Relaxed structures from a DFT study of gaseous PbI3; name: lead triiodide

They can include metastable forms and fragments. An ion may have rearranged or come apart. Learned potentials proposed many of the starting structures.

The neutral form of PbI3 (3 I and 1 Pb atoms, doublet), relaxed in ωB97X-D3(BJ):
4
pbc="F F F"
Pb 0.332 0.104 0.595
I 0.92 -2.378 -0.378
I -2.361 0.291 1.013
I 1.108 1.983 -1.23

The cation of PbI3 (3 I and 1 Pb atoms, charge +1, singlet), relaxed in ωB97X-D3(BJ):
4
pbc="F F F"
Pb 0.871 0.649 1.06
I -0.005 -2.068 -0.191
I -1.981 -0.455 0.438
I 1.115 1.875 -1.307

The anion of PbI3 (3 I and 1 Pb atoms, charge -1, singlet), relaxed in ωB97X-D3(BJ):
4
pbc="F F F"
Pb -0.221 0.548 0.861
I 1.474 1.685 -1.128
I 1.089 -1.969 1.127
I -2.342 -0.264 -0.86
